Relaxed structures from a DFT study of CH3CH(CH)NC(CH3)N adsorbed on Co(0001)

They can include metastable forms and reference structures, such as a clean host or a free molecule. Learned potentials proposed many of the starting structures, and made any amorphous part.

A slab (C5Co64H8N2, net moment 103.2 μB), relaxed in rev-vdW-DF2 with the first 32 atoms held:
79
Lattice="9.913 0 0 -4.9565 8.5849 0 0 0 22.5" pbc="T T F"
Co 0 1.431 6
Co 2.478 1.431 6
Co 4.957 1.431 6
Co 7.435 1.431 6
Co -1.239 3.577 6
Co 1.239 3.577 6
Co 3.717 3.577 6
Co 6.196 3.577 6
Co -2.478 5.723 6
Co 0 5.723 6
Co 2.478 5.723 6
Co 4.957 5.723 6
Co -3.717 7.87 6
Co -1.239 7.87 6
Co 1.239 7.87 6
Co 3.717 7.87 6
Co 1.239 0.715 8.001
Co 3.717 0.715 8.001
Co 6.196 0.715 8.001
Co 8.674 0.715 8.001
Co 0 2.862 8.001
Co 2.478 2.862 8.001
Co 4.957 2.862 8.001
Co 7.435 2.862 8.001
Co -1.239 5.008 8.001
Co 1.239 5.008 8.001
Co 3.717 5.008 8.001
Co 6.196 5.008 8.001
Co -2.478 7.154 8.001
Co 0 7.154 8.001
Co 2.478 7.154 8.001
Co 4.957 7.154 8.001
Co 2.489 1.438 10.01
Co 4.962 1.435 10.021
Co 7.443 1.427 9.999
Co 1.248 3.575 10.017
Co 3.723 3.587 10.032
Co 6.196 3.589 10.04
Co -2.471 5.709 10.048
Co 0.012 5.72 10.015
Co 2.492 5.722 10.032
Co -1.228 7.87 10.017
Co 1.247 7.869 10.024
Co 0.014 1.434 10.059
Co -1.215 3.578 10.055
Co 4.973 5.735 10.071
Co -3.719 7.864 10.055
Co 3.735 7.862 10.072
Co 6.164 0.71 11.943
Co 1.304 0.7 12.014
Co 3.72 0.709 11.956
Co 8.593 0.724 12.004
Co 4.923 2.848 11.971
Co 0.051 2.873 12.04
Co 2.479 2.858 11.956
Co 7.364 2.883 11.961
Co -1.242 5.019 12.045
Co 1.227 5 11.956
Co 3.718 5.021 11.98
Co 6.203 4.99 12.049
Co -2.434 7.15 11.952
Co -0.002 7.136 11.964
Co 2.44 7.131 11.972
Co 4.959 7.169 12.131
N 0.096 0.107 13.313
C -2.283 4.167 13.434
N -0.805 2.228 13.68
C 9.182 0.906 14.046
H 6.893 4.809 13.994
C -1.625 3.212 14.439
H 0.081 4.465 14.902
H 7.487 2.69 14.995
C 8.451 0.346 15.233
H 7.375 0.569 15.188
H 3.627 7.842 15.25
C -0.725 3.948 15.443
H -1.313 4.692 16
H 8.851 0.769 16.169
H -0.281 3.24 16.159

A slab (C5Co64H8N2, net moment 103.5 μB), relaxed in rev-vdW-DF2 with the first 32 atoms held:
79
Lattice="9.913 0 0 -4.9565 8.5849 0 0 0 22.5" pbc="T T F"
Co 0 1.431 6
Co 2.478 1.431 6
Co 4.957 1.431 6
Co 7.435 1.431 6
Co -1.239 3.577 6
Co 1.239 3.577 6
Co 3.717 3.577 6
Co 6.196 3.577 6
Co -2.478 5.723 6
Co 0 5.723 6
Co 2.478 5.723 6
Co 4.957 5.723 6
Co -3.717 7.87 6
Co -1.239 7.87 6
Co 1.239 7.87 6
Co 3.717 7.87 6
Co 1.239 0.715 8.001
Co 3.717 0.715 8.001
Co 6.196 0.715 8.001
Co 8.674 0.715 8.001
Co 0 2.862 8.001
Co 2.478 2.862 8.001
Co 4.957 2.862 8.001
Co 7.435 2.862 8.001
Co -1.239 5.008 8.001
Co 1.239 5.008 8.001
Co 3.717 5.008 8.001
Co 6.196 5.008 8.001
Co -2.478 7.154 8.001
Co 0 7.154 8.001
Co 2.478 7.154 8.001
Co 4.957 7.154 8.001
Co 0.001 1.438 10.039
Co 7.424 1.431 10.04
Co -1.231 3.56 10.045
Co 1.24 3.563 10.049
Co 3.724 3.564 10.023
Co 6.201 3.563 10.027
Co -2.474 5.708 10.024
Co 0 5.721 10.035
Co 2.477 5.707 10.028
Co 4.96 5.708 10.025
Co -3.713 7.864 10.026
Co 3.715 7.851 10.013
Co 2.485 1.418 10.055
Co 4.948 1.412 10.074
Co -1.237 7.877 10.058
Co 1.238 7.871 10.056
Co 4.945 7.111 11.945
Co 1.175 0.647 12.007
Co 8.648 0.653 11.952
Co 0.012 2.918 12.036
Co 2.501 2.921 12.005
Co 4.979 2.892 11.957
Co 7.439 2.887 12.038
Co -1.237 5.008 11.97
Co 1.233 5.019 11.971
Co 3.72 5.001 11.965
Co 6.205 4.991 11.97
Co -2.481 7.11 11.961
Co 2.48 7.119 11.969
Co -0.004 7.164 11.983
Co 3.725 0.691 12.123
Co 6.209 0.699 12.052
N 2.444 1.546 13.282
C 7.64 1.529 13.404
N 0.157 1.803 13.656
C 1.349 1.225 14.031
H 6.71 1.237 13.97
C 8.804 1.571 14.409
H 8.848 0.596 14.932
H -1.329 3.659 14.941
C 1.484 0.329 15.229
H -4.21 8.098 15.21
H -2.466 8.479 15.235
C -1.287 2.685 15.449
H 7.689 2.534 16.006
H 1.338 0.903 16.159
H -0.449 2.688 16.163

A slab (C5Co64H8N2, net moment 103.4 μB), relaxed in rev-vdW-DF2 with the first 32 atoms held:
79
Lattice="9.913 0 0 -4.9565 8.5849 0 0 0 22.5" pbc="T T F"
Co 0 1.431 6
Co 2.478 1.431 6
Co 4.957 1.431 6
Co 7.435 1.431 6
Co -1.239 3.577 6
Co 1.239 3.577 6
Co 3.717 3.577 6
Co 6.196 3.577 6
Co -2.478 5.723 6
Co 0 5.723 6
Co 2.478 5.723 6
Co 4.957 5.723 6
Co -3.717 7.87 6
Co -1.239 7.87 6
Co 1.239 7.87 6
Co 3.717 7.87 6
Co 1.239 0.715 8.001
Co 3.717 0.715 8.001
Co 6.196 0.715 8.001
Co 8.674 0.715 8.001
Co 0 2.862 8.001
Co 2.478 2.862 8.001
Co 4.957 2.862 8.001
Co 7.435 2.862 8.001
Co -1.239 5.008 8.001
Co 1.239 5.008 8.001
Co 3.717 5.008 8.001
Co 6.196 5.008 8.001
Co -2.478 7.154 8.001
Co 0 7.154 8.001
Co 2.478 7.154 8.001
Co 4.957 7.154 8.001
Co -0.002 1.424 10.047
Co 2.484 1.427 10.031
Co 4.972 1.434 10.025
Co 7.456 1.427 10.05
Co -1.248 3.586 10.035
Co 1.257 3.591 10.006
Co 3.734 3.58 10.024
Co 6.21 3.578 10.025
Co 2.493 5.736 10.026
Co 4.97 5.723 10.018
Co 1.239 7.87 10.035
Co -2.466 5.739 10.069
Co -0.003 5.722 10.055
Co -3.703 7.875 10.057
Co -1.245 7.864 10.058
Co 3.728 7.883 10.053
Co 0.043 2.924 11.932
Co 2.508 2.896 11.941
Co 3.756 0.738 11.963
Co 6.2 0.709 11.974
Co 1.269 0.812 12.04
Co 7.414 2.826 12.036
Co 4.974 2.859 11.969
Co 1.272 5.03 11.966
Co 3.723 5.008 11.962
Co 6.179 4.969 11.951
Co 4.904 7.1 11.992
Co -0.014 7.15 11.984
Co 2.465 7.16 11.973
Co 8.651 0.692 12.068
Co -1.22 5.002 12.053
Co -2.456 7.152 12.115
N -3.85 7.817 13.258
C -1.226 3.316 13.391
N -0.157 1.126 13.708
H -1.534 4.252 13.937
C 0.869 0.292 14.084
C -0.601 2.366 14.433
H 1.35 3.316 14.692
H 8.494 2.029 15.104
C 1.698 0.396 15.335
H 2.334 1.289 15.339
C 0.434 3.125 15.274
H -2.615 8.094 15.385
H 0.009 4.104 15.54
H 1.054 0.421 16.227
H 0.686 2.61 16.208

A slab (C5Co64H8N2, net moment 103.9 μB), relaxed in rev-vdW-DF2 with the first 32 atoms held:
79
Lattice="9.913 0 0 -4.9565 8.5849 0 0 0 22.5" pbc="T T F"
Co 0 1.431 6
Co 2.478 1.431 6
Co 4.957 1.431 6
Co 7.435 1.431 6
Co -1.239 3.577 6
Co 1.239 3.577 6
Co 3.717 3.577 6
Co 6.196 3.577 6
Co -2.478 5.723 6
Co 0 5.723 6
Co 2.478 5.723 6
Co 4.957 5.723 6
Co -3.717 7.87 6
Co -1.239 7.87 6
Co 1.239 7.87 6
Co 3.717 7.87 6
Co 1.239 0.715 8.001
Co 3.717 0.715 8.001
Co 6.196 0.715 8.001
Co 8.674 0.715 8.001
Co 0 2.862 8.001
Co 2.478 2.862 8.001
Co 4.957 2.862 8.001
Co 7.435 2.862 8.001
Co -1.239 5.008 8.001
Co 1.239 5.008 8.001
Co 3.717 5.008 8.001
Co 6.196 5.008 8.001
Co -2.478 7.154 8.001
Co 0 7.154 8.001
Co 2.478 7.154 8.001
Co 4.957 7.154 8.001
Co 4.955 1.434 10.049
Co 7.444 1.431 10.036
Co -1.244 3.578 10.027
Co 1.241 3.576 10.026
Co 3.733 3.571 10.04
Co 6.186 3.576 10.046
Co -2.485 5.723 10.029
Co -0.006 5.725 10.028
Co 2.475 5.733 10.013
Co 4.971 5.731 10.042
Co -1.244 7.867 10.025
Co 1.235 7.877 10.03
Co 0.016 1.426 10.059
Co 2.475 1.43 10.056
Co -3.72 7.886 10.075
Co 3.727 7.869 10.055
Co 1.217 5.039 11.947
Co 3.768 0.662 12.009
Co 6.218 0.712 11.973
Co 8.693 0.715 11.985
Co 5.005 2.822 12.037
Co -0.03 2.888 11.963
Co 2.457 2.948 12.005
Co 7.44 2.858 11.972
Co -1.251 5.006 11.972
Co 6.221 4.991 12.042
Co 3.682 5.06 11.957
Co -2.455 7.116 11.958
Co 4.943 7.149 12.05
Co 0.002 7.152 11.968
Co 2.455 7.169 11.969
Co 1.224 0.721 12.12
N 2.6 1.401 13.283
C 4.94 5.495 13.408
N 3.971 3.25 13.661
C 2.869 2.51 14.031
H 5.139 6.451 13.971
C 4.404 4.462 14.414
H 6.328 3.609 14.932
H 3.541 4.907 14.945
H 1.126 2.211 15.211
C 2.023 2.841 15.227
H 1.714 3.896 15.231
C 5.466 4.058 15.446
H 5.806 4.944 16.003
H 2.58 2.642 16.158
H 5.055 3.329 16.161

A slab (C5Co64H8N2, net moment 103.7 μB), relaxed in rev-vdW-DF2 with the first 32 atoms held:
79
Lattice="9.913 0 0 -4.9565 8.5849 0 0 0 22.5" pbc="T T F"
Co 0 1.431 6
Co 2.478 1.431 6
Co 4.957 1.431 6
Co 7.435 1.431 6
Co -1.239 3.577 6
Co 1.239 3.577 6
Co 3.717 3.577 6
Co 6.196 3.577 6
Co -2.478 5.723 6
Co 0 5.723 6
Co 2.478 5.723 6
Co 4.957 5.723 6
Co -3.717 7.87 6
Co -1.239 7.87 6
Co 1.239 7.87 6
Co 3.717 7.87 6
Co 1.239 0.715 8.001
Co 3.717 0.715 8.001
Co 6.196 0.715 8.001
Co 8.674 0.715 8.001
Co 0 2.862 8.001
Co 2.478 2.862 8.001
Co 4.957 2.862 8.001
Co 7.435 2.862 8.001
Co -1.239 5.008 8.001
Co 1.239 5.008 8.001
Co 3.717 5.008 8.001
Co 6.196 5.008 8.001
Co -2.478 7.154 8.001
Co 0 7.154 8.001
Co 2.478 7.154 8.001
Co 4.957 7.154 8.001
Co 0.004 1.434 10.022
Co 2.474 1.442 10.009
Co 7.432 1.422 10.004
Co -1.227 3.591 10.032
Co 1.245 3.585 10.034
Co 3.723 3.573 10.032
Co -2.482 5.708 10.046
Co 2.473 5.718 10.034
Co 4.95 5.721 10.016
Co -3.72 7.871 10.017
Co -1.229 7.863 10.049
Co 3.717 7.866 10.026
Co 4.955 1.433 10.073
Co 6.175 3.575 10.055
Co -0.007 5.735 10.064
Co 1.233 7.864 10.08
Co 8.714 0.705 11.944
Co 7.519 2.885 11.937
Co -2.518 7.144 11.944
Co 1.242 0.709 11.956
Co 3.648 0.705 12.001
Co 6.294 0.73 12.047
Co 0.044 2.848 11.97
Co 2.489 2.859 11.961
Co -1.245 4.988 12.046
Co 1.243 5.017 11.981
Co 3.733 4.993 11.966
Co 6.185 5.003 12.042
Co 2.525 7.126 11.977
Co 4.966 7.135 11.964
Co 4.934 2.858 12.081
Co 0 7.161 12.119
N 4.837 0.093 13.292
C 7.213 4.146 13.42
N 5.839 2.139 13.733
H -2.025 4.868 13.96
C 5.636 0.835 14.107
C 6.693 3.139 14.46
H 8.486 1.918 14.716
H 5.994 3.681 15.133
C 7.868 2.618 15.301
H 7.234 0.051 15.353
C 6.143 0.17 15.359
H 0.728 7.761 15.417
H -1.406 3.474 15.564
H 7.55 2.143 16.235
H 5.859 0.748 16.251
